Relaxed surfaces of TlZnB5O10 (P21/c)

Miller indices refer to the conventional cell with roughly a = 8.5 Å, b = 7.7 Å, c = 12.3 Å, beta = 129.9°. A slab's termination, or an adsorbate's site, needn't be the most stable one. Unless it was free, the lattice is the bulk crystal's, which may come from another functional.

A (11-1) slab (40 B, 80 O, 8 Tl and 8 Zn atoms), relaxed in r2SCAN:
136
Lattice="9.3303 0 0 -0.5327 11.5192 0 0 0 26.3035" pbc="T T F"
O 7.28 7.032 7.212
O 3.65 10.17 7.374
Tl 2.115 8.832 7.684
Zn 5.551 7.139 7.885
O -0.129 8.471 7.88
O 5.863 0.123 8.153
O 0.74 10.596 8.152
O -0.072 3.988 8.346
B 8.089 7.301 8.268
O 5.688 9.243 8.338
B -0.339 9.761 8.32
O 0.084 1.576 8.411
O 3.678 7.283 8.368
B 4.646 10.241 8.383
Zn 7.812 0.589 8.731
B 0.543 2.817 8.688
B 5.353 1.232 8.751
O 8.888 6.274 8.92
O 7.832 10.202 8.892
B 0.3 5.167 8.967
O 6.238 2.222 9.068
O 3.582 4.335 9.229
O 5.713 5.442 9.16
O 4.094 1.309 9.336
B 6.723 9.214 9.334
O 1.728 2.827 9.409
O 7.373 7.931 9.456
Tl 1.734 0.491 9.687
B 3.391 7.541 9.683
B 4.665 4.86 9.831
O 1.408 5.162 9.804
O 4.092 10.314 9.791
B 2.376 4.034 9.946
O 2.134 8.092 9.897
B 6.591 2.207 10.489
O 6.214 9.649 10.636
O 7.541 1.114 10.662
B 4.182 1.438 10.724
O 4.232 7.356 10.724
Tl 6.888 6.055 10.824
B 4.948 10.141 10.826
O 7.096 3.46 10.929
O 1.211 9.959 11.066
O 4.802 4.867 11.213
B 1.663 8.583 11.18
O 5.342 1.844 11.316
O 3.073 1.049 11.41
O 2.618 3.882 11.405
O 0.332 0.271 11.459
B 8.326 3.618 11.501
O 0.496 7.69 11.578
B 8.542 1.177 11.717
O 9.125 2.553 11.751
O 8.652 4.927 11.776
Zn 1.097 5.73 11.799
B 8.644 8.219 11.986
B 0.249 10.512 12.01
B 3.654 4.713 12.07
B 3.67 7.332 12.102
O 8.449 9.573 12.117
O 2.677 8.422 12.215
O 4.669 10.472 12.156
O 2.98 6.035 12.343
O 7.566 7.45 12.361
O 7.853 0.852 12.99
O 4.796 7.518 13.007
Tl 6.347 9.237 13.124
Zn 2.918 10.224 13.074
Zn 5.88 1.295 13.23
Tl 2.451 2.282 13.18
O 4.002 4.002 13.296
O 0.945 10.667 13.313
O 1.231 4.069 13.943
O 5.818 5.484 13.96
O 4.129 1.047 14.147
O 6.121 3.097 14.089
O 0.349 1.946 14.187
B 5.127 4.187 14.201
B 5.143 6.806 14.234
B 8.549 1.007 14.294
B 0.154 3.3 14.317
Zn 7.7 5.789 14.504
O 0.146 6.592 14.527
O -0.328 8.966 14.552
B 0.255 10.342 14.586
O 8.302 3.829 14.726
B 0.472 7.901 14.803
O 8.465 11.248 14.844
O 6.18 7.637 14.899
O 5.725 10.47 14.894
O 3.456 9.675 14.988
B 7.135 2.936 15.124
O 3.996 6.652 15.09
O 7.587 1.56 15.237
O 1.702 8.06 15.374
B 3.85 1.378 15.478
Tl 1.91 5.464 15.48
O 4.566 4.163 15.579
B 4.616 10.081 15.579
O 1.257 10.405 15.642
O 2.583 1.87 15.668
B 2.206 9.312 15.814
O 6.663 3.427 16.406
B 6.422 7.486 16.357
O 4.705 1.205 16.513
O 7.39 6.357 16.499
B 4.132 6.659 16.473
B 5.406 3.978 16.62
Tl 7.063 11.028 16.617
O 1.425 3.588 16.848
O 7.069 8.693 16.895
B 2.074 2.305 16.969
O 4.704 10.21 16.968
O 3.085 6.077 17.143
O 5.216 7.184 17.074
O 2.56 9.297 17.235
B 8.497 6.353 17.337
O 0.965 1.317 17.412
O -0.09 5.245 17.384
B 8.255 8.702 17.615
B 3.445 10.287 17.553
Zn 0.986 10.93 17.572
B 4.152 1.279 17.92
O 5.119 4.236 17.936
O 8.714 9.943 17.892
B 9.136 1.758 17.984
O 3.11 2.276 17.965
B 0.709 4.218 18.035
O 8.87 7.531 17.958
O 8.058 0.923 18.151
O 2.935 11.396 18.15
O 8.927 3.048 18.423
Zn 3.246 4.381 18.418
Tl 6.683 2.687 18.62
O 5.148 1.349 18.929
O 1.517 4.487 19.091

A (10-1) slab (40 B, 80 O, 8 Tl and 8 Zn atoms), relaxed in r2SCAN with the first 74 atoms held:
136
Lattice="7.6978 0 0 0 9.3303 0 0 0 32.0878" pbc="T T F"
O 6.32 2.582 11.485
O 2.551 0.285 11.651
B 5.274 3.591 11.677
B 2.424 5.207 11.841
O 5.147 8.513 11.867
O 0.766 1.702 11.977
O 1.377 6.216 12.034
B 1.358 0.52 12.316
O 5.87 4.737 12.382
B 7.219 2.165 12.546
O 4.214 2.932 12.503
Zn 4.668 0.955 12.642
O 2.854 4.825 13.178
O 0.806 9.03 13.234
B 6.862 4.546 13.31
O 6.591 1.155 13.394
O 7.539 3.369 13.427
Tl 5.328 6.819 13.428
B 3.583 3.654 13.651
O 3.263 7.571 13.685
O 7.112 5.626 14.118
B 7.432 0.212 14.152
O 3.69 0.497 14.376
O 2.742 2.711 14.409
Tl 1.479 6.377 14.375
B 3.013 8.651 14.493
O 4.655 4.166 14.569
O 6.703 8.372 14.625
Zn 0.819 2.911 15.161
O 0.365 0.934 15.3
B 3.37 1.701 15.257
O 2.021 8.46 15.421
B 5.207 3.346 15.487
O 4.614 2.164 15.826
O 5.226 6.981 15.769
O 1.298 4.683 15.936
B 6.273 7.989 15.962
B 1.425 0.276 16.126
O 6.4 3.582 16.152
O 2.472 1.284 16.318
O 3.083 6.101 16.262
B 2.491 4.919 16.601
O 5.677 9.136 16.667
B 4.328 6.564 16.83
O 7.333 7.331 16.787
Zn 6.879 5.354 16.927
O 3.043 4.099 17.519
O 0.994 9.224 17.462
B 4.684 8.944 17.595
Tl 6.219 1.888 17.713
O 4.956 5.554 17.679
O 4.008 7.768 17.712
B 0.266 8.053 17.936
O 0.586 2.639 17.97
O 4.435 0.694 18.403
B 4.115 4.611 18.436
Tl 2.37 1.446 18.66
O 0.159 4.896 18.661
O 1.107 7.11 18.694
B 0.836 3.719 18.778
O 4.843 3.44 18.91
O 6.892 8.565 18.853
Zn 3.03 7.31 19.445
B 0.479 6.1 19.542
O 3.484 5.333 19.585
O 1.828 3.528 19.706
B 6.339 7.745 19.771
O 6.32 2.049 20.054
O 6.932 6.563 20.111
B 5.274 3.058 20.247
O 2.551 9.082 20.221
B 2.424 4.674 20.411
O 5.147 7.98 20.436
O 1.377 5.683 20.603
O 3.906 5.795 7.043
O 1.599 5.273 7.09
O 5.996 6.89 7.238
B 2.8 5.207 7.667
B 6.407 8.12 7.709
B 4.917 6.192 7.839
O 5.662 9.259 7.754
Zn 0.304 6.137 8.02
O 7.687 8.081 8.193
B 4.555 0.093 8.628
O 3.038 4.617 8.908
O 3.743 8.465 8.989
O 0.907 0.742 9.141
O 4.505 1.412 9.122
O 0.599 3.354 9.222
O 5.056 5.912 9.152
Tl 6.636 1.985 9.354
B 0.395 8.787 9.481
B 4.103 5.056 9.852
O 0.321 5.595 9.969
Tl 2.484 2.042 10.073
B 0.901 4.359 10.096
O 1.154 7.823 10.244
O 6.791 9.077 10.22
O 4.755 3.872 10.376
Zn 3.152 7.859 10.712
O 3.476 5.852 10.987
B 0.532 6.709 10.972
O 1.793 4.07 11.112
B 6.303 8.25 11.179
O 6.949 7.11 11.523
O 0.749 1.155 20.565
B 1.394 0.015 20.909
O 5.905 4.195 20.976
B 7.166 1.556 21.116
O 4.222 2.413 21.1
Zn 4.545 0.406 21.376
O 2.943 4.393 21.712
O 6.544 0.442 21.844
O 0.906 8.519 21.867
B 6.796 3.906 21.992
Tl 5.214 6.223 22.014
O 7.377 2.67 22.119
B 3.595 3.209 22.236
B 7.303 8.808 22.607
Tl 1.062 6.28 22.734
O 2.642 2.353 22.936
O 7.099 4.911 22.866
O 6.791 7.523 22.947
O 3.192 6.853 22.965
O 3.955 9.131 23.099
O 4.66 3.648 23.18
B 3.143 8.172 23.46
O 0.011 0.184 23.894
Zn 7.394 2.128 24.068
B 2.781 2.073 24.249
O 2.036 8.336 24.334
B 1.291 0.145 24.379
B 4.898 3.058 24.42
O 1.702 1.375 24.85
O 3.792 2.47 25.045
O 6.098 2.992 24.998

A (100) slab (40 B, 80 O, 8 Tl and 8 Zn atoms), relaxed in r2SCAN:
136
Lattice="7.6978 0 0 0 12.2815 0 0 0 26.9999" pbc="T T F"
O 5.822 0.893 7.056
O 5.725 7.034 7.056
O 7.262 2.776 7.2
O 4.285 8.916 7.2
O 3.106 1.654 7.601
O 0.743 7.795 7.601
B 6.849 1.558 7.669
Tl 1.55 2.879 7.685
B 4.698 7.698 7.669
Tl 2.299 9.02 7.685
B 6.138 5.988 7.844
B 5.409 12.129 7.844
O 5.254 5.005 8.159
O 6.293 11.145 8.159
O 7.305 6.025 8.587
O 4.242 12.165 8.587
O 7.535 0.915 8.736
O 4.011 7.055 8.736
B 3.679 1.3 8.86
B 0.17 7.44 8.86
O 3.01 4.852 8.983
O 0.839 10.993 8.983
B 4.276 5.536 9.074
B 7.271 11.677 9.074
O 4.833 2.157 9.172
O 6.714 8.298 9.172
O 1.225 3.611 9.836
O 2.624 9.752 9.836
O 2.771 1.227 10.028
O 1.078 7.368 10.028
B 2.417 4.284 10.076
Zn 6.846 4.766 10.11
B 1.432 10.425 10.076
Zn 4.7 10.907 10.11
B 5.273 2.303 10.422
O 4.895 5.484 10.423
B 6.274 8.443 10.422
O 6.652 11.625 10.423
Zn 0.677 1.809 10.482
Zn 3.172 7.95 10.482
O 6.473 2.928 10.751
O 5.074 9.069 10.751
O 2.969 4.376 11.314
O 0.88 10.517 11.314
B 3.35 1.1 11.361
B 0.499 7.241 11.361
O 4.585 1.837 11.501
O 6.961 7.978 11.501
B 4.077 5.33 11.622
O 0.168 5.758 11.581
B 7.47 11.471 11.622
O 3.681 11.899 11.581
O 0.347 0.527 11.966
O 3.502 6.668 11.966
O 2.426 1.533 12.398
O 1.423 7.674 12.398
B 0.829 5.004 12.504
B 3.02 11.145 12.504
O 0.567 3.672 12.689
O 3.282 9.813 12.689
O 4.809 4.8 12.78
O 6.738 10.941 12.78
B 1.408 0.669 13.004
B 2.441 6.809 13.004
Tl 6.242 2.863 13.07
Tl 5.305 9.004 13.07
O 1.817 5.516 13.311
O 2.032 11.657 13.311
O 5.666 0.625 13.689
O 5.881 6.765 13.689
Tl 2.393 3.277 13.929
Tl 1.456 9.418 13.929
B 5.257 5.472 13.996
B 6.29 11.613 13.996
O 0.96 1.341 14.22
O 2.889 7.482 14.22
O 4.416 2.468 14.311
O 7.131 8.609 14.311
B 4.678 1.137 14.496
B 6.869 7.277 14.496
O 6.275 4.607 14.602
O 5.272 10.748 14.602
O 4.196 5.614 15.034
O 7.351 11.754 15.034
O 4.017 0.383 15.418
B 0.228 0.811 15.378
O 7.53 6.523 15.418
B 3.621 6.952 15.378
O 0.736 4.304 15.499
O 3.113 10.445 15.499
B 7.199 5.041 15.639
B 4.348 11.181 15.639
O 6.818 1.765 15.686
O 4.729 7.905 15.686
O 2.624 3.213 16.249
O 1.225 9.354 16.249
Zn 4.526 4.332 16.518
Zn 7.021 10.472 16.518
O 1.046 0.657 16.577
B 1.424 3.838 16.578
O 2.803 6.797 16.577
B 2.425 9.979 16.578
Zn 2.998 1.374 16.889
B 6.266 1.857 16.924
Zn 0.851 7.515 16.889
B 5.281 7.998 16.924
O 6.62 4.913 16.972
O 4.927 11.054 16.972
O 5.074 2.529 17.163
O 6.473 8.67 17.163
O 0.984 3.983 17.827
O 2.865 10.124 17.827
B 0.427 0.605 17.926
B 3.422 6.745 17.926
O 6.859 1.289 18.017
O 4.688 7.429 18.017
B 7.528 4.841 18.14
B 4.019 10.982 18.14
O 3.687 5.226 18.264
O 0.162 11.367 18.264
O 3.456 0.116 18.413
O 0.393 6.257 18.413
O 1.405 1.136 18.841
O 2.444 7.277 18.841
B 2.289 0.153 19.155
B 1.56 6.294 19.155
Tl 5.399 3.262 19.315
B 3 4.583 19.331
Tl 6.148 9.403 19.315
B 0.849 10.724 19.331
O 6.955 4.486 19.399
O 4.592 10.627 19.399
O 3.413 3.365 19.8
O 0.436 9.506 19.8
O 1.973 5.247 19.943
O 1.876 11.388 19.943
